Relaxed surfaces of Ti3O9N25B27 (P1)

Miller indices refer to the conventional cell with roughly a = 5.0 Å, b = 5.0 Å, c = 28.8 Å, alpha = 89.2°, beta = 91.7°, gamma = 120.0°. A slab's termination, or an adsorbate's site, needn't be the most stable one. Unless it was free, the lattice is the bulk crystal's, which may come from another functional.

A (001) slab (27 B, 25 N, 9 O and 3 Ti atoms), relaxed in r2SCAN with the first 32 atoms held:
64
Lattice="5.0079 0 0 2.5039 4.337 0 0 0 40.0325" pbc="T T F"
B 0.713 0.006 14.235
B 3.217 0.006 14.235
N 1.965 0.728 14.235
N 4.469 0.728 14.235
B 1.965 2.174 14.235
B 4.469 2.174 14.235
N 3.217 2.897 14.235
N 5.721 2.897 14.235
N 0.712 0.007 17.674
N 3.216 0.005 17.675
B 1.965 0.728 17.681
B 4.468 0.729 17.673
N 1.964 2.174 17.694
N 4.467 2.174 17.674
B 3.217 2.898 17.68
B 5.719 2.897 17.68
O 2.782 0.694 20.913
O 5.261 2.22 20.913
O 2.839 3.647 20.913
Ti 1.958 2.187 21.674
Ti 4.462 0.741 21.83
Ti 4.462 3.633 22.207
O 1.111 0.791 22.892
O 3.591 2.151 22.892
O 6.181 3.619 22.892
N 4.465 0.743 25.934
O 1.964 0.826 25.939
B 3.178 1.488 25.938
B 5.754 1.485 25.938
O 3.14 2.872 25.939
O 5.788 2.868 25.94
B 6.967 3.592 25.938
B 0.725 0.007 7.353
B 3.229 0.007 7.353
N 1.977 0.73 7.351
N 4.481 0.73 7.351
B 1.977 2.175 7.353
B 4.481 2.175 7.353
N 3.229 2.898 7.351
N 5.733 2.898 7.351
N 0.721 0.006 10.793
N 3.225 0.006 10.793
B 1.973 0.729 10.793
B 4.477 0.729 10.793
N 1.973 2.175 10.793
N 4.477 2.175 10.793
B 3.225 2.898 10.793
B 5.729 2.898 10.793
B 1.956 0.743 29.244
B 4.46 0.745 29.238
N 3.208 1.468 29.237
N 5.712 1.468 29.237
B 3.21 2.914 29.244
B 5.711 2.914 29.244
N 6.964 3.636 29.237
N 4.46 3.636 29.259
N 1.954 0.746 32.687
N 4.458 0.746 32.687
B 3.206 1.469 32.685
B 5.71 1.469 32.685
N 3.206 2.914 32.687
N 5.71 2.914 32.687
B 4.458 3.637 32.685
B 6.962 3.637 32.685
